Relaxed structures: P63mc ZnO(11-20) on Pcca BiGaO3(001)

1 cell of ZnO(11-20) on 1 of BiGaO3(001), with [0001] along [010]; the film is strained by −1.1% and −3.3% in the plane and +2.7% along its normal. The learned potential PET-MAD placed the film on the substrate, for up to three pairs of terminations. DFT then relaxed up to 6 Å on each side of the interface, with the rest of the substrate held and the rest of the film rigid, and the same atoms of each slab alone.

The interface (8 Bi, 8 Ga, 52 O and 28 Zn atoms), relaxed in r2SCAN+rVV10:
96
Lattice="5.1431 0 0 0 5.4134 0 0 0 56" pbc="T T F"
O 3.397 3.028 6.91
Bi 4.869 4.145 7.92
Ga 2.709 2.04 8.251
O 0.915 2.176 8.568
O 3.631 0.543 8.839
O 3.619 3.261 9.536
O 0.881 4.848 10.031
Bi 5.062 1.34 10.338
Ga 2.452 4.161 10.681
O 1.88 2.678 11.694
O 3.313 5.403 11.754
Ga 2.572 1.353 12.807
Bi 0 4.06 13.072
O 1.187 0.512 13.693
O 3.956 2.194 13.693
O 1.187 3.219 14.701
O 3.956 4.901 14.701
Bi 0 1.353 15.322
Ga 2.572 4.06 15.587
O 1.854 0 16.666
O 3.289 2.707 16.666
Ga 2.572 1.353 17.746
Bi 0 4.06 18.011
O 3.956 0.512 18.632
O 1.187 2.194 18.632
O 3.956 3.219 19.64
O 1.187 4.901 19.64
Bi 0 1.353 20.261
Ga 2.572 4.06 20.526
O 3.304 0.105 21.429
O 1.854 2.867 21.807
Ga 2.754 1.388 22.666
Bi 0.364 3.956 23.123
O 4.378 2.048 23.186
O 1.671 0.376 23.744
O 1.624 3.161 24.672
Bi 0.255 1.309 25.319
O 4.437 4.425 25.628
Ga 2.587 4.363 25.758
O 1.991 0.598 26.332
Zn 0.099 3.8 27.397
O 4.712 1.915 27.542
O 2.106 3.591 27.45
Zn 2.786 1.76 27.642
Zn 2.709 4.513 29.118
O 4.683 4.574 29.092
Zn 0.175 1.026 29.163
O 2.122 0.95 29.274
O 4.697 1.856 30.824
Zn 0.146 3.722 30.771
O 2.114 3.701 30.793
Zn 2.739 1.847 30.876
O 4.688 4.542 32.447
Zn 0.149 0.994 32.476
O 2.11 0.991 32.5
Zn 2.721 4.547 32.457
O 4.687 1.846 34.124
Zn 2.72 1.861 34.125
Zn 0.149 3.71 34.125
O 2.115 3.724 34.125
Zn 0.149 1.003 35.785
O 2.115 1.018 35.785
Zn 2.72 4.568 35.785
O 4.687 4.553 35.784
O 4.687 1.846 37.444
Zn 2.72 1.861 37.445
Zn 0.149 3.71 37.445
O 2.115 3.724 37.446
Zn 0.149 1.003 39.105
O 2.115 1.018 39.106
Zn 2.72 4.568 39.105
O 4.687 4.553 39.105
O 4.687 1.846 40.765
Zn 2.72 1.861 40.766
Zn 0.149 3.71 40.765
O 2.115 3.724 40.766
Zn 0.149 1.003 42.425
O 2.115 1.018 42.426
Zn 2.72 4.568 42.426
O 4.687 4.553 42.425
O 4.687 1.846 44.085
Zn 2.72 1.861 44.086
Zn 0.149 3.71 44.086
O 2.115 3.724 44.086
Zn 0.159 0.985 45.723
Zn 2.73 4.588 45.721
O 2.124 1.039 45.754
O 4.695 4.535 45.752
O 4.681 1.818 47.39
Zn 2.721 1.91 47.437
Zn 0.15 3.667 47.439
O 2.109 3.76 47.391
Zn 0.301 0.782 48.838
Zn 2.871 4.799 48.835
O 2.118 1.082 49.078
O 4.688 4.501 49.077

The strained slab of P63mc ZnO(11-20) alone (28 O and 28 Zn atoms), relaxed in r2SCAN+rVV10:
56
Lattice="5.1431 0 0 0 5.4134 0 0 0 35.84" pbc="T T F"
O 4.672 1.787 7.12
O 2.099 3.781 7.119
Zn 2.855 2.085 7.363
Zn 0.282 3.482 7.363
Zn 0.129 0.955 8.759
O 2.09 1.047 8.808
O 4.661 4.52 8.811
Zn 2.7 4.611 8.759
O 4.675 1.822 10.444
O 2.104 3.741 10.443
Zn 2.708 1.877 10.478
Zn 0.137 3.684 10.478
Zn 0.13 0.993 12.108
O 2.098 1.016 12.117
O 4.669 4.544 12.118
Zn 2.7 4.565 12.109
O 4.673 1.839 13.767
Zn 2.707 1.855 13.767
Zn 0.136 3.703 13.767
O 2.102 3.718 13.768
Zn 0.136 0.996 15.427
O 2.102 1.011 15.428
O 4.673 4.546 15.427
Zn 2.707 4.561 15.428
O 4.673 1.839 17.087
Zn 2.707 1.855 17.088
Zn 0.136 3.703 17.087
O 2.102 3.718 17.088
Zn 0.136 0.996 18.748
O 2.102 1.011 18.748
O 4.673 4.546 18.747
Zn 2.707 4.561 18.748
O 4.673 1.839 20.407
Zn 2.707 1.855 20.408
Zn 0.136 3.703 20.408
O 2.102 3.718 20.408
Zn 0.136 0.996 22.068
O 2.102 1.011 22.069
O 4.673 4.546 22.067
Zn 2.707 4.561 22.068
O 4.673 1.839 23.728
Zn 2.707 1.855 23.728
Zn 0.136 3.703 23.728
O 2.102 3.718 23.729
Zn 0.145 0.978 25.365
O 2.111 1.032 25.396
O 4.682 4.528 25.395
Zn 2.716 4.581 25.364
O 4.667 1.811 27.032
O 2.095 3.753 27.033
Zn 2.708 1.903 27.079
Zn 0.136 3.66 27.081
Zn 0.288 0.775 28.481
Zn 2.857 4.792 28.478
O 2.104 1.076 28.721
O 4.675 4.494 28.719
